Relaxed point defects in SrMg2N2 (P-3m1)

Each is one defect in a periodic cell, named by the atoms that it adds and removes. Nearby atoms may have rearranged, and its site needn't be the most stable one. Unless it was free, the lattice is the bulk crystal's, which may come from another functional.

One interstitial Sr atom (Mg24N24Sr13, charge +2), relaxed in r2SCAN:
61
Lattice="7.2231 0 -6.3458 -3.6115 6.2554 -6.3458 3.6115 6.2554 6.3458" pbc="T T T"
Sr 3.611 6.255 -9.578
Mg 3.566 3.869 -8.682
Mg 5.7 7.413 -8.681
Mg 1.569 7.492 -8.683
N 1.761 5.207 -8.206
N 5.445 5.179 -8.209
N 3.625 8.382 -8.209
Sr 5.418 3.13 -6.366
Sr -0.007 6.255 -6.367
Sr 5.417 9.383 -6.363
Sr 3.618 6.256 -6.274
N 0.111 4.096 -4.603
N 3.621 4.191 -4.602
N 7.233 4.304 -4.602
N 1.819 7.279 -4.605
N 5.394 7.299 -4.6
N 3.49 10.369 -4.602
N 5.378 1.077 -4.534
N -1.758 7.316 -4.532
N 7.214 10.377 -4.534
Mg 3.522 2.149 -4.07
Mg 7.214 8.232 -4.07
Mg 0.099 8.386 -4.069
Mg 7.276 2.403 -4.046
Mg -1.557 5.007 -4.047
Mg 1.821 5.208 -4.019
Mg 5.414 5.23 -4.02
Mg 3.597 8.331 -4.02
Mg 5.11 11.363 -4.043
Mg 1.795 1.05 -2.372
Mg 3.617 4.206 -2.368
Mg 1.833 7.276 -2.369
Mg 5.383 7.286 -2.367
Mg 9.029 7.286 -2.373
Mg 0.009 10.432 -2.372
Mg 0.095 4.107 -2.315
Mg 7.231 4.285 -2.316
Mg 3.508 10.376 -2.314
N -0.009 2.065 -1.788
N 3.508 2.158 -1.788
N 1.817 5.215 -1.803
N 5.41 5.223 -1.805
N 9.051 5.217 -1.788
N 7.212 8.215 -1.789
N 3.606 8.33 -1.803
N 0.114 8.394 -1.788
N 1.79 11.486 -1.79
Sr 1.86 3.133 -0.035
Sr 5.437 3.18 -0.007
Sr 0.03 6.215 -0.009
Sr 3.612 6.256 -0.024
Sr 7.185 6.302 -0.038
Sr 1.783 9.334 -0.036
Sr 5.364 9.376 -0.009
N 3.612 4.18 1.76
N 1.812 7.292 1.76
N 5.408 7.296 1.762
Mg 1.838 5.231 2.325
Mg 5.384 5.233 2.323
Mg 3.609 8.304 2.324
Sr 3.616 6.256 6.208

One interstitial Mg atom (Mg25N24Sr12, charge +2), relaxed in r2SCAN:
61
Lattice="7.2231 0 -6.3458 -3.6115 6.2554 -6.3458 3.6115 6.2554 6.3458" pbc="T T T"
Mg 3.61 6.255 -9.522
Mg 3.578 3.972 -8.651
Mg 1.649 7.426 -8.653
Mg 5.602 7.371 -8.651
N 1.887 5.283 -8.238
N 5.315 5.251 -8.239
N 3.627 8.234 -8.236
Sr 5.412 3.135 -6.348
Sr -0.005 6.254 -6.348
Sr 3.615 6.251 -6.323
Sr 5.419 9.384 -6.345
N 0.061 4.132 -4.585
N 3.624 4.164 -4.573
N 7.223 4.242 -4.585
N 1.791 7.288 -4.576
N 5.415 7.315 -4.574
N 3.547 10.391 -4.584
N 5.516 1.006 -4.459
N -1.892 7.23 -4.456
N 7.204 10.533 -4.455
Mg 3.578 2.101 -4.016
Mg 7.251 2.284 -4.042
Mg -1.651 5.086 -4.044
Mg 1.817 5.208 -4.001
Mg 5.413 5.226 -4.001
Mg 3.599 8.331 -4
Mg 7.224 8.304 -4.015
Mg 0.028 8.359 -4.015
Mg 5.227 11.398 -4.042
Mg 1.813 7.285 -2.351
Mg 1.791 1.047 -2.347
Mg 0.032 4.153 -2.333
Mg 3.617 4.184 -2.349
Mg 7.219 4.206 -2.333
Mg 5.4 7.298 -2.349
Mg 9.03 7.284 -2.348
Mg 0.008 10.433 -2.347
Mg 3.579 10.404 -2.333
N -0.017 2.092 -1.773
N 3.548 2.122 -1.764
N 1.796 5.212 -1.783
N 5.42 5.208 -1.784
N 9.028 5.197 -1.774
N 3.612 8.347 -1.782
N 7.22 8.268 -1.764
N 0.062 8.374 -1.763
N 1.817 11.477 -1.776
Sr 1.826 3.15 -0.045
Sr 5.405 3.16 0.043
Sr 0.025 6.247 0.042
Sr 3.611 6.253 -0.001
Sr 7.19 6.262 -0.045
Sr 1.81 9.356 -0.045
Sr 5.397 9.362 0.042
N 3.605 4.162 1.782
N 1.8 7.304 1.78
N 5.423 7.299 1.781
Mg 1.819 5.214 2.347
Mg 5.406 5.226 2.346
Mg 3.602 8.326 2.348
Sr 3.612 6.25 6.319

N in place of one Sr atom (Mg24N25Sr11, charge +1), loosely relaxed in r2SCAN:
60
Lattice="7.2231 0 -6.3458 -3.6115 6.2554 -6.3458 3.6115 6.2554 6.3458" pbc="T T T"
Mg 3.64 4.128 -8.658
Mg 1.763 7.27 -8.658
Mg 5.446 7.35 -8.656
N 1.843 5.19 -8.095
N 5.4 5.218 -8.086
N 3.59 8.281 -8.116
Sr 3.62 6.276 -6.373
Sr 7.236 6.259 -6.274
Sr 1.852 9.332 -6.346
Sr 5.468 9.47 -6.319
Sr 5.348 3.101 -6.193
Sr -0.059 6.235 -6.231
N 7.205 4.093 -4.606
N 3.659 10.403 -4.579
N 5.306 1.072 -4.461
N -0.019 4.187 -4.533
N 3.615 4.151 -4.544
N 1.834 7.296 -4.522
N 5.448 7.261 -4.53
N -1.712 7.354 -4.456
N 7.218 10.342 -4.466
Mg 7.208 1.908 -4.072
Mg -2.009 5.313 -4.101
Mg 3.558 2.116 -3.97
Mg 1.882 5.226 -4.024
Mg 5.402 5.202 -3.978
Mg 3.659 8.309 -3.995
Mg 7.198 8.35 -3.989
Mg 5.545 11.512 -4.048
Mg 0.066 8.379 -3.922
Mg -0.051 4.522 -2.46
Mg 2.044 0.792 -2.381
Mg 7.17 4.051 -2.385
Mg 8.753 7.051 -2.388
Mg 3.712 10.411 -2.382
Mg 3.601 4.144 -2.306
Mg 5.44 7.245 -2.312
Mg 1.84 7.31 -2.312
Mg -0.004 10.531 -2.259
N -0.038 2.031 -1.883
N 8.934 5.099 -1.888
N 1.897 11.359 -1.88
N 1.795 5.192 -1.778
N 5.404 5.162 -1.772
N 3.657 8.315 -1.757
N 3.549 2.06 -1.744
N 7.245 8.293 -1.729
N 0.035 8.374 -1.729
N -0.016 1.211 -1.033
Sr 3.633 6.223 0.002
Sr 5.41 9.39 -0.037
Sr 1.747 9.495 -0.034
Sr 1.869 3.072 0.124
Sr 7.323 6.199 0.081
N 3.616 4.145 1.754
N 1.808 7.259 1.873
N 5.368 7.28 1.873
Mg 3.574 8.362 2.209
Mg 1.804 5.093 2.316
Mg 5.423 5.088 2.309

N in place of one Sr atom (Mg24N25Sr11, charge -1, atomic moments summing to 1.3 μB), loosely relaxed in r2SCAN:
60
Lattice="7.2231 0 -6.3458 -3.6115 6.2554 -6.3458 3.6115 6.2554 6.3458" pbc="T T T"
Mg 1.756 7.36 -8.677
Mg 5.44 7.397 -8.686
Mg 3.649 4.11 -8.581
N 1.869 5.224 -8.193
N 5.394 5.264 -8.199
N 3.591 8.34 -8.113
Sr -0.133 6.311 -6.39
Sr 3.592 6.275 -6.383
Sr 5.432 9.464 -6.431
Sr 5.467 3 -6.312
N 7.26 11.04 -5.287
N 7.179 4.12 -4.631
N -0.061 4.237 -4.621
N 3.54 4.183 -4.579
N 5.432 7.262 -4.561
N 1.829 7.362 -4.568
N 3.713 10.45 -4.626
N 5.3 1.137 -4.462
N -1.703 7.427 -4.46
N 7.234 10.14 -4.344
Mg 7.213 1.948 -4.083
Mg -1.771 5.406 -4.051
Mg 5.418 11.636 -4.057
Mg 3.509 2.088 -3.974
Mg 5.369 5.179 -4.041
Mg 1.764 5.278 -4.043
Mg 3.658 8.359 -4.042
Mg 0.043 8.463 -3.963
Mg 7.274 8.066 -3.912
Mg 7.169 4.112 -2.427
Mg -0.04 4.212 -2.395
Mg 3.544 4.194 -2.352
Mg 1.833 7.335 -2.362
Mg 3.701 10.444 -2.412
Mg 1.664 0.997 -2.313
Mg 9.199 7.184 -2.274
Mg 5.377 7.256 -2.326
Mg 0.029 10.626 -2.267
N -0.019 2.188 -1.905
N 8.929 5.141 -1.926
N 1.938 11.453 -1.925
N 3.537 2.105 -1.762
N 5.381 5.184 -1.823
N 1.762 5.26 -1.831
N 7.249 8.281 -1.771
N 3.637 8.37 -1.817
N 0.034 8.415 -1.742
Sr -0.002 6.232 -0.052
Sr 7.326 6.248 -0.078
Sr 1.825 9.458 -0.115
Sr 1.729 3.042 -0.031
Sr 5.39 3.154 -0.016
Sr 3.595 6.245 0.034
Sr 5.407 9.377 0.014
N 3.653 4.226 1.745
N 1.821 7.248 1.741
N 5.364 7.323 1.738
Mg 1.781 5.148 2.301
Mg 5.486 5.233 2.304
Mg 3.56 8.388 2.3

N in place of one Sr atom (Mg24N25Sr11, charge -3), loosely relaxed in r2SCAN:
60
Lattice="7.2231 0 -6.3458 -3.6115 6.2554 -6.3458 3.6115 6.2554 6.3458" pbc="T T T"
Mg 3.63 4.133 -8.719
Mg 5.458 7.331 -8.687
Mg 1.841 7.393 -8.701
N 1.816 5.231 -8.148
N 5.364 5.25 -8.142
N 3.674 8.339 -8.126
Sr -0.14 6.364 -6.511
Sr 1.803 3.141 -6.358
Sr 3.589 6.269 -6.396
Sr 5.501 9.503 -6.356
Sr 5.391 2.991 -6.3
N -2.451 6.957 -5.61
N 7.22 4.107 -4.634
N -0.052 4.196 -4.628
N 3.563 4.189 -4.571
N 1.873 7.333 -4.578
N 5.432 7.271 -4.606
N 3.677 10.459 -4.591
N 5.269 1.081 -4.453
N 7.186 10.31 -4.498
N -1.59 7.429 -4.435
Mg -1.994 5.317 -4.259
Mg 7.221 1.903 -4.244
Mg 5.424 5.195 -4.053
Mg 0.139 8.398 -4.052
Mg 1.746 5.236 -4.044
Mg 3.661 8.344 -4.045
Mg 7.201 8.298 -4.037
Mg 5.504 11.542 -4.036
Mg 3.4 1.972 -3.819
Mg -0.166 4.182 -2.465
Mg 7.249 4.091 -2.446
Mg 3.637 4.208 -2.396
Mg 1.845 7.3 -2.376
Mg 5.43 7.274 -2.35
Mg 8.96 7.278 -2.419
Mg 0.029 10.374 -2.396
Mg 3.637 10.428 -2.408
N -0.196 2.122 -1.876
N 1.761 5.213 -1.858
N 5.463 5.218 -1.862
N 9.09 5.204 -1.897
N 1.791 11.325 -1.851
N 0.039 8.328 -1.817
N 3.638 8.331 -1.839
N 7.201 8.302 -1.811
N 3.78 2.235 -1.691
Sr 1.78 2.981 -0.21
Sr 0.007 6.204 -0.062
Sr 5.467 3.22 -0.012
Sr 3.62 6.232 -0.01
Sr 7.319 6.274 0.018
Sr 1.817 9.439 0.01
N 5.398 7.304 1.495
N 1.791 7.241 1.722
N 3.68 4.208 1.761
Mg 1.839 5.149 2.265
Mg 5.429 5.401 2.415
Mg 3.726 8.243 2.397
Mg 4.114 6.55 5.25

N in place of one Sr atom (Mg24N25Sr11, charge -5), loosely relaxed in r2SCAN:
60
Lattice="7.2231 0 -6.3458 -3.6115 6.2554 -6.3458 3.6115 6.2554 6.3458" pbc="T T T"
Mg 4.368 5.881 -11.334
Mg 3.794 4.199 -8.745
Mg 5.47 7.2 -8.705
Mg 1.847 7.405 -8.53
N 1.874 5.191 -8.051
N 3.71 8.348 -7.99
N 5.412 5.213 -7.885
Sr 5.543 2.927 -6.376
Sr 1.984 3.137 -6.378
Sr 5.518 9.467 -6.391
Sr 3.651 6.229 -6.316
Sr -0.075 6.29 -6.328
N 7.044 0.967 -6.062
N 0.211 4.1 -4.806
N 7.249 4.118 -4.579
N 5.441 7.258 -4.558
N 3.635 4.15 -4.477
N 1.892 7.328 -4.523
N 3.691 10.433 -4.484
N 7.151 10.35 -4.51
N -1.58 7.322 -4.37
Mg 7.17 1.943 -4.223
N 5.128 1.032 -4.145
Mg 7.163 8.317 -4.059
Mg 5.463 5.146 -4.041
Mg 1.854 5.183 -4.007
Mg 3.698 8.337 -3.99
Mg 0.078 8.355 -4.02
Mg 5.403 11.517 -3.855
Mg 3.387 1.949 -3.705
Mg -0.35 4.261 -2.724
Mg 8.988 7.346 -2.567
Mg 7.302 4.106 -2.406
Mg 0.094 10.326 -2.368
Mg 3.687 4.185 -2.312
Mg 5.504 7.229 -2.308
Mg 1.866 7.304 -2.331
Mg 3.641 10.381 -2.271
N -0.185 2.258 -2.192
N 9.15 5.2 -1.994
N 7.267 8.315 -1.882
N 1.831 5.24 -1.845
N 5.514 5.189 -1.837
N 3.693 8.303 -1.799
N 1.814 11.355 -1.771
N 0.072 8.321 -1.722
N 3.765 2.242 -1.519
Sr 1.611 2.855 -0.323
Sr 0.076 6.145 -0.068
Sr 3.7 6.191 -0.02
Sr 5.482 3.236 0.084
Sr 7.689 6.334 0.08
Sr 1.887 9.401 0.125
N 5.494 7.256 1.458
N 1.803 7.235 1.627
N 3.759 4.2 1.824
Mg 1.885 5.098 2.24
Mg 3.88 8.3 2.244
Mg 5.536 5.392 2.422
Mg 3.955 6.588 4.896

N in place of one Sr atom (Mg24N25Sr11, charge -2, atomic moments summing to 0.7 μB), loosely relaxed in r2SCAN:
60
Lattice="7.2231 0 -6.3458 -3.6115 6.2554 -6.3458 3.6115 6.2554 6.3458" pbc="T T T"
Mg 3.599 4.142 -8.7
Mg 5.428 7.333 -8.671
Mg 1.828 7.394 -8.687
N 5.379 5.251 -8.201
N 3.67 8.355 -8.168
N 1.805 5.239 -8.146
Sr -0.146 6.345 -6.553
Sr 1.797 3.148 -6.351
Sr 3.575 6.264 -6.379
Sr 5.393 2.992 -6.292
Sr 5.503 9.517 -6.344
N -2.496 7.131 -5.592
N 7.233 4.127 -4.619
N -0.044 4.159 -4.601
N 3.577 4.193 -4.583
N 1.866 7.315 -4.587
N 5.437 7.289 -4.62
N 3.674 10.464 -4.587
N -1.637 7.3 -4.48
N 7.214 10.351 -4.512
N 5.262 1.097 -4.444
Mg 7.174 1.983 -4.17
Mg -1.894 5.172 -4.102
Mg 1.752 5.22 -4.057
Mg 5.442 5.212 -4.059
Mg 3.657 8.345 -4.05
Mg 0.133 8.355 -4.067
Mg 7.208 8.318 -4.041
Mg 5.503 11.563 -4.042
Mg 3.385 1.963 -3.813
Mg 7.261 4.135 -2.425
Mg -0.12 4.162 -2.431
Mg 3.674 4.214 -2.416
Mg 1.852 7.284 -2.381
Mg 5.436 7.285 -2.354
Mg 8.951 7.298 -2.421
Mg 0.027 10.339 -2.407
Mg 3.639 10.412 -2.41
N -0.18 2.113 -1.852
N 1.773 5.198 -1.862
N 5.477 5.23 -1.862
N 9.133 5.232 -1.882
N 0.024 8.295 -1.854
N 3.635 8.323 -1.843
N 7.198 8.324 -1.818
N 1.777 11.314 -1.823
N 3.772 2.238 -1.686
Sr 1.78 3.072 -0.312
Sr 0.012 6.222 -0.052
Sr 5.458 3.213 -0.009
Sr 3.627 6.235 -0.03
Sr 7.322 6.281 0.019
Sr 1.824 9.398 -0.006
N 5.395 7.288 1.489
N 1.798 7.251 1.722
N 3.652 4.161 1.751
Mg 1.846 5.161 2.261
Mg 5.431 5.398 2.424
Mg 3.737 8.224 2.402
Mg 4.042 6.505 5.228

N in place of one Sr atom (Mg24N25Sr11, charge -4, atomic moments summing to 0.7 μB), relaxed in r2SCAN:
60
Lattice="7.2231 0 -6.3458 -3.6115 6.2554 -6.3458 3.6115 6.2554 6.3458" pbc="T T T"
Mg 4.306 5.896 -11.328
Mg 3.789 4.204 -8.753
Mg 5.487 7.181 -8.745
Mg 1.902 7.39 -8.543
N 1.858 5.204 -8.058
N 3.74 8.36 -8.054
N 5.42 5.209 -7.908
Sr 1.972 3.123 -6.385
Sr 5.529 9.432 -6.415
Sr 5.478 3 -6.348
Sr 3.671 6.239 -6.316
Sr -0.038 6.273 -6.341
N 6.758 0.966 -5.998
N 0.235 4.072 -4.758
N 7.266 4.155 -4.577
N 5.43 7.269 -4.567
N 3.672 4.143 -4.492
N 1.886 7.305 -4.538
N -1.631 7.359 -4.454
N 3.664 10.433 -4.471
N 7.134 10.353 -4.515
N 5.226 1.01 -4.182
Mg 7.236 2.051 -4.192
Mg 0.075 8.344 -4.051
Mg 7.141 8.323 -4.059
Mg 1.876 5.162 -3.994
Mg 5.484 5.178 -4.031
Mg 3.684 8.338 -3.988
Mg 5.383 11.464 -3.861
Mg 3.434 1.964 -3.739
Mg -0.32 4.244 -2.695
Mg 8.973 7.383 -2.572
Mg 7.319 4.148 -2.4
Mg 0.112 10.286 -2.38
Mg 3.726 4.187 -2.325
Mg 5.49 7.25 -2.311
Mg 1.863 7.293 -2.339
Mg 3.612 10.371 -2.266
N -0.147 2.202 -2.115
N 9.189 5.225 -1.978
N 7.257 8.335 -1.888
N 1.85 5.209 -1.83
N 5.535 5.21 -1.824
N 0.063 8.287 -1.766
N 3.679 8.304 -1.794
N 1.784 11.363 -1.707
N 3.803 2.217 -1.59
Sr 1.638 2.846 -0.383
Sr 0.086 6.149 -0.075
Sr 3.705 6.212 -0.012
Sr 5.49 3.237 0.081
Sr 7.634 6.339 0.054
Sr 1.898 9.407 0.188
N 5.534 7.256 1.47
N 1.81 7.248 1.649
N 3.774 4.198 1.821
Mg 1.912 5.116 2.244
Mg 3.931 8.278 2.3
Mg 5.527 5.407 2.441
Mg 3.798 6.477 4.96

N in place of one Mg atom (Mg23N25Sr12, charge +1), loosely relaxed in r2SCAN:
60
Lattice="7.2231 0 -6.3458 -3.6115 6.2554 -6.3458 3.6115 6.2554 6.3458" pbc="T T T"
Mg 5.232 7.353 -8.862
Mg 3.677 4.171 -8.667
Mg 1.866 7.313 -8.551
N 1.822 5.22 -8.194
N 5.435 5.205 -8.139
N 3.578 8.308 -7.893
Sr 5.466 3.245 -6.351
Sr -3.496 6.197 -6.353
Sr 5.422 9.371 -6.424
Sr 0.05 6.232 -6.313
Sr 3.658 6.266 -6.291
N 7.181 4.369 -4.653
N 5.581 1.119 -4.555
N 0.061 4.139 -4.551
N 3.635 4.177 -4.554
N -1.648 7.154 -4.65
N 1.832 7.296 -4.56
N 5.401 7.345 -4.536
N 7.247 10.424 -4.543
N 3.589 10.457 -4.547
N 6.578 1.694 -4.207
Mg -1.721 5.144 -3.982
Mg 1.83 5.214 -3.98
Mg 5.412 5.287 -3.969
Mg 0.041 8.316 -3.968
Mg 7.222 8.324 -3.989
Mg 3.612 8.371 -4.005
Mg 3.402 2.216 -3.942
Mg 5.417 11.17 -3.934
Mg 7.178 3.934 -2.531
Mg 1.823 7.305 -2.354
Mg -0.019 10.432 -2.371
Mg 1.813 1.045 -2.282
Mg 0.078 4.153 -2.317
Mg 3.619 4.195 -2.282
Mg 5.386 7.333 -2.344
Mg 9.055 7.325 -2.313
Mg 3.542 10.445 -2.316
N 3.66 2.069 -1.852
N 1.827 5.236 -1.774
N 5.419 5.209 -1.786
N 9.015 5.201 -1.787
N -0.026 8.359 -1.816
N 3.598 8.374 -1.774
N 1.786 11.485 -1.765
N 0.016 2.079 -1.737
N 7.233 8.341 -1.749
Sr 7.17 6.154 -0.175
Sr -0.043 6.32 -0.098
Sr 5.381 3.149 0.041
Sr 3.571 6.25 0.02
Sr 1.806 9.369 0.011
Sr 5.417 9.386 -0.038
Sr 1.685 3.069 0.245
N 3.589 4.182 1.797
N 1.816 7.342 1.8
N 5.431 7.308 1.791
Mg 5.405 5.256 2.349
Mg 1.773 5.3 2.373
Mg 3.628 8.341 2.356

N in place of one Mg atom (Mg23N25Sr12, charge +3), loosely relaxed in r2SCAN:
60
Lattice="7.2231 0 -6.3458 -3.6115 6.2554 -6.3458 3.6115 6.2554 6.3458" pbc="T T T"
Mg 3.588 4.154 -8.657
Mg 2.01 7.427 -8.652
Mg 5.2 7.409 -8.655
N 5.398 5.238 -8.17
N 1.814 5.265 -8.178
N 3.611 8.338 -7.711
Sr 5.393 3.151 -6.46
Sr 0.122 6.226 -6.503
Sr 3.616 6.242 -6.277
Sr 1.789 9.385 -6.278
Sr 5.424 9.393 -6.283
N -0.042 4.203 -4.572
N 3.593 4.182 -4.551
N 6.033 1.438 -4.456
N 7.226 3.514 -4.459
N 5.449 7.232 -4.544
N 1.726 7.304 -4.545
N -2.411 7.687 -4.463
N 7.222 10.405 -4.544
N 3.649 10.48 -4.543
N 7.227 2.122 -4.443
Mg 3.547 2.202 -3.952
Mg -1.864 5.079 -3.95
Mg 1.768 5.222 -4.003
Mg 5.331 5.19 -3.951
Mg 3.609 8.339 -4.008
Mg 7.233 8.298 -3.995
Mg 0.035 8.44 -3.94
Mg 5.466 11.364 -3.94
Mg 1.819 1.04 -2.367
Mg 0.003 4.182 -2.365
Mg 1.809 7.302 -2.368
Mg 5.405 7.296 -2.368
Mg 9.02 7.28 -2.368
Mg 3.603 10.412 -2.363
Mg 7.231 3.93 -2.294
Mg 3.61 4.204 -2.319
Mg 0.021 10.425 -2.314
N -0.001 2.085 -1.792
N 3.643 2.089 -1.821
N 1.789 5.209 -1.76
N 5.459 5.176 -1.829
N 9.011 5.182 -1.816
N -0.054 8.327 -1.824
N 3.608 8.338 -1.801
N 7.233 8.328 -1.752
N 1.806 11.486 -1.754
Sr 7.141 6.16 -0.156
Sr -0.041 6.363 -0.153
Sr 1.836 3.152 -0.113
Sr 3.587 6.261 0.002
Sr 1.825 9.391 -0.01
Sr 5.41 9.363 -0.007
N 3.625 4.185 1.8
N 1.794 7.238 1.776
N 5.473 7.317 1.773
Mg 5.442 5.24 2.343
Mg 3.611 8.34 2.346
Mg 1.912 5.196 2.388
Sr 3.608 6.231 6.253

N in place of one Mg atom (Mg23N25Sr12, charge -1, atomic moments summing to 1.3 μB), loosely relaxed in r2SCAN:
60
Lattice="7.2231 0 -6.3458 -3.6115 6.2554 -6.3458 3.6115 6.2554 6.3458" pbc="T T T"
Mg 5.234 7.392 -8.868
Mg 3.68 4.193 -8.677
Mg 1.98 7.368 -8.59
N 1.846 5.236 -8.184
N 5.451 5.213 -8.132
N 3.641 8.34 -7.806
Sr 1.845 3.122 -6.358
Sr 5.45 9.404 -6.402
Sr 0.072 6.275 -6.344
Sr 3.69 6.265 -6.293
Sr 5.492 3.179 -6.242
Sr -3.513 6.285 -6.235
N 5.079 0.821 -4.928
N 3.638 4.142 -4.55
N 7.221 4.434 -4.65
N -1.559 7.181 -4.632
N 0.081 4.139 -4.544
N 1.877 7.295 -4.538
N 5.414 7.362 -4.526
N 3.584 10.433 -4.522
N 7.257 10.458 -4.537
N 6.038 1.4 -4.275
Mg 3.489 2.09 -3.987
Mg -1.67 5.193 -3.972
Mg 1.838 5.216 -3.98
Mg 5.439 5.289 -3.969
Mg 0.081 8.306 -3.96
Mg 3.625 8.379 -4.013
Mg 7.236 8.351 -3.985
Mg 5.395 11.308 -3.975
Mg 7.21 3.881 -2.573
Mg -0.011 10.467 -2.358
Mg 1.815 1.066 -2.266
Mg 3.612 4.144 -2.31
Mg 0.08 4.153 -2.284
Mg 1.85 7.311 -2.338
Mg 5.388 7.344 -2.35
Mg 9.066 7.35 -2.283
Mg 3.583 10.45 -2.317
N 3.69 2.053 -1.851
N 1.836 5.239 -1.778
N 5.385 5.202 -1.814
N 9.026 5.219 -1.808
N 7.224 8.347 -1.781
N 0.019 8.388 -1.799
N 3.617 8.377 -1.758
N 1.81 11.496 -1.758
N 0.026 2.095 -1.722
Sr 7.15 6.112 -0.229
Sr -0.036 6.322 -0.072
Sr 5.403 3.152 0.037
Sr 3.585 6.237 0.025
Sr 1.813 9.404 0.018
Sr 1.682 3.073 0.333
N 3.606 4.197 1.806
N 5.388 7.303 1.809
N 1.836 7.383 1.809
Mg 1.758 5.345 2.378
Mg 5.425 5.258 2.361
Mg 3.635 8.353 2.362

N in place of one Mg atom (Mg23N25Sr12, charge -3), loosely relaxed in r2SCAN:
60
Lattice="7.2231 0 -6.3458 -3.6115 6.2554 -6.3458 3.6115 6.2554 6.3458" pbc="T T T"
Sr 3.612 6.391 -12.433
Mg 5.229 7.416 -8.875
Mg 3.664 4.193 -8.692
Mg 2.057 7.417 -8.657
N 1.853 5.239 -8.156
N 5.437 5.255 -8.159
N 3.677 8.369 -7.769
Sr 0.062 6.29 -6.387
Sr 7.162 6.314 -6.418
Sr 5.452 9.472 -6.369
Sr 1.887 3.084 -6.309
Sr 3.685 6.245 -6.316
Sr 5.503 3.031 -6.096
N 5 0.767 -5.11
N 7.244 4.483 -4.642
N -1.494 7.207 -4.601
N 0.066 4.138 -4.543
N 3.613 4.13 -4.549
N 1.891 7.288 -4.522
N 5.411 7.347 -4.538
N 3.586 10.398 -4.501
N 7.263 10.462 -4.54
N 6.03 1.394 -4.269
Mg 3.629 1.939 -4.009
Mg -1.67 5.216 -3.976
Mg 1.816 5.213 -3.982
Mg 5.418 5.269 -3.975
Mg 3.63 8.365 -4.024
Mg 7.235 8.357 -3.992
Mg 5.378 11.508 -4.004
Mg 0.112 8.324 -3.948
Mg 7.224 3.881 -2.596
Mg 5.395 7.326 -2.359
Mg 1.795 1.069 -2.272
Mg 3.578 4.088 -2.341
Mg 0.038 4.151 -2.259
Mg 1.862 7.304 -2.321
Mg 3.643 10.426 -2.326
Mg -0.002 10.503 -2.342
Mg 9.045 7.35 -2.239
N 9.011 5.202 -1.861
N 3.677 2.025 -1.826
N 1.813 5.231 -1.784
N 5.341 5.174 -1.843
N 7.191 8.347 -1.832
N 0.051 8.412 -1.788
N 3.631 8.351 -1.752
N 1.849 11.485 -1.776
N 0.014 2.103 -1.736
Sr 7.15 6.101 -0.215
Sr 5.412 3.154 0.02
Sr 3.59 6.223 0.022
Sr 1.816 9.436 0.011
Sr 1.648 3.059 0.373
N 3.62 4.203 1.803
N 5.353 7.293 1.83
N 1.831 7.397 1.786
Mg 5.452 5.248 2.372
Mg 1.765 5.37 2.372
Mg 3.616 8.353 2.365

N in place of one Mg atom (Mg23N25Sr12, charge -5), loosely relaxed in r2SCAN:
60
Lattice="7.2231 0 -6.3458 -3.6115 6.2554 -6.3458 3.6115 6.2554 6.3458" pbc="T T T"
Sr 3.637 6.462 -12.167
Mg 2.193 7.541 -9.166
Mg 5.008 7.509 -9.167
Mg 3.708 4.129 -8.703
N 1.868 5.065 -8.16
N 5.441 5.207 -8.203
N 3.614 8.342 -7.615
Sr 0.172 6.318 -6.556
Sr 7.071 6.368 -6.554
Sr 3.645 6.212 -6.437
Sr 5.436 9.442 -6.44
Sr 1.881 3.103 -6.319
Sr 5.584 3.002 -5.818
N 4.916 0.709 -4.735
N 7.182 4.767 -4.727
N -1.268 7.039 -4.735
N 0.12 4.067 -4.54
N 3.594 4.132 -4.528
N 1.917 7.264 -4.52
N 5.391 7.411 -4.519
N 3.526 10.346 -4.517
N 7.263 10.43 -4.53
N 7.221 2.079 -4.07
Mg 3.61 8.342 -4.133
Mg 3.439 1.874 -3.969
Mg -1.536 5.174 -3.974
Mg 1.777 5.229 -4
Mg 5.386 5.379 -3.957
Mg 0.157 8.284 -3.957
Mg 7.221 8.312 -3.997
Mg 5.286 11.36 -3.963
Mg 7.244 3.702 -2.825
Mg 3.522 4.109 -2.356
Mg -0.009 10.533 -2.357
Mg 1.891 7.318 -2.329
Mg 5.354 7.365 -2.328
Mg 3.584 10.343 -2.328
Mg 1.711 1.034 -2.197
Mg 0.053 4.099 -2.191
Mg 9.064 7.386 -2.195
N 3.587 2.07 -1.851
N 9.028 5.245 -1.853
N 5.247 5.241 -1.809
N 1.772 5.261 -1.804
N 7.195 8.291 -1.802
N 0.102 8.471 -1.806
N 1.862 11.473 -1.806
N -0.002 2.087 -1.676
N 3.61 8.343 -1.701
Sr 7.195 6.067 -0.213
Sr 5.361 3.122 -0.095
Sr 3.545 6.201 0.029
Sr 1.794 9.473 0.028
Sr 1.608 3.051 0.527
N 3.587 4.205 1.815
N 5.262 7.251 1.81
N 1.834 7.459 1.806
Mg 5.443 5.232 2.345
Mg 1.706 5.47 2.376
Mg 3.609 8.344 2.358
